Relaxed structures from a DFT study of these cases:
- SmScO3 (Pnma)
- perovskite SmScO3; stress-free
- ilmenite-type SmScO3; stress-free
- 4H hexagonal SmScO3; stress-free

They can include metastable forms, forms that only their symmetry keeps from distorting, and reference structures, such as a clean host or a free molecule. Many lattices were held, and may come from another functional. Learned potentials proposed many of the starting structures, and made any amorphous part.

A crystal, started in the perovskite structure (SmScO3), relaxed in PBEsol with the lattice free:
{"group": "Pnma", "cell": {"a": 5.745, "b": 7.923, "c": 5.483}, "sites": [["O", "4c", 0.0462, 0.25, 0.8825], ["O", "8d", 0.1976, 0.0618, 0.3042], ["Sc", "4a", 0, 0, 0], ["Sm", "4c", 0.0606, 0.75, 0.5181]]}

A crystal, started in the perovskite structure (SmScO3), relaxed in r2SCAN+rVV10 with the lattice free:
{"group": "Pnma", "cell": {"a": 5.762, "b": 7.941, "c": 5.504}, "sites": [["O", "4c", 0.0448, 0.25, 0.8844], ["O", "8d", 0.197, 0.0604, 0.3051], ["Sc", "4a", 0, 0, 0], ["Sm", "4c", 0.0598, 0.75, 0.5168]]}

A crystal, started in the perovskite structure (SmScO3), relaxed in LDA with the lattice free:
{"group": "Pnma", "cell": {"a": 5.703, "b": 7.839, "c": 5.437}, "sites": [["O", "4c", 0.045, 0.25, 0.8834], ["O", "8d", 0.1975, 0.0611, 0.3046], ["Sc", "4a", 0, 0, 0], ["Sm", "4c", 0.0618, 0.75, 0.5179]]}

A crystal, started in the ilmenite structure (SmScO3), relaxed in PBEsol with the lattice free:
{"group": "R-3", "cell": {"a": 5.588, "c": 14.825}, "sites": [["O", "18f", 0.0257, 0.6352, 0.9205], ["Sc", "6c", 0, 0, 0.3505], ["Sm", "6c", 0, 0, 0.1337]]}

A crystal, started in the ilmenite structure (SmScO3), loosely relaxed in r2SCAN+rVV10 with the lattice free:
{"group": "R-3", "cell": {"a": 5.604, "c": 14.892}, "sites": [["O", "18f", 0.025, 0.635, 0.9208], ["Sc", "6c", 0, 0, 0.3503], ["Sm", "6c", 0, 0, 0.1334]]}

A crystal, started in the ilmenite structure (SmScO3), loosely relaxed in LDA with the lattice free:
{"group": "R-3", "cell": {"a": 5.543, "c": 14.669}, "sites": [["O", "18f", 0.0259, 0.6337, 0.9204], ["Sc", "6c", 0, 0, 0.3505], ["Sm", "6c", 0, 0, 0.1332]]}

A crystal, started in the hexagonal perovskite structure (SmScO3), relaxed in PBEsol with the lattice free:
{"group": "P31c", "cell": {"a": 5.606, "c": 9.974}, "sites": [["O", "6c", 0.0169, 0.3836, 0.9784], ["O", "6c", 0.0671, 0.7067, 0.2314], ["Sc", "2b", "1/3", "2/3", 0.1028], ["Sc", "2b", "1/3", "2/3", 0.3891], ["Sm", "2a", 0, 0, 0.0866], ["Sm", "2b", "1/3", "2/3", 0.7956]]}

A crystal, started in the hexagonal perovskite structure (SmScO3), loosely relaxed in r2SCAN+rVV10 with the lattice free:
{"group": "P31c", "cell": {"a": 5.626, "c": 9.982}, "sites": [["O", "6c", 0.0159, 0.3848, 0.9792], ["O", "6c", 0.0681, 0.7078, 0.2317], ["Sc", "2b", "1/3", "2/3", 0.1027], ["Sc", "2b", "1/3", "2/3", 0.3887], ["Sm", "2a", 0, 0, 0.0854], ["Sm", "2b", "1/3", "2/3", 0.794]]}

A crystal, started in the hexagonal perovskite structure (SmScO3), loosely relaxed in LDA with the lattice free:
{"group": "P31c", "cell": {"a": 5.561, "c": 9.86}, "sites": [["O", "6c", 0.0171, 0.3849, 0.9785], ["O", "6c", 0.0688, 0.7092, 0.2321], ["Sc", "2b", "1/3", "2/3", 0.1028], ["Sc", "2b", "1/3", "2/3", 0.3886], ["Sm", "2a", 0, 0, 0.0854], ["Sm", "2b", "1/3", "2/3", 0.7946]]}
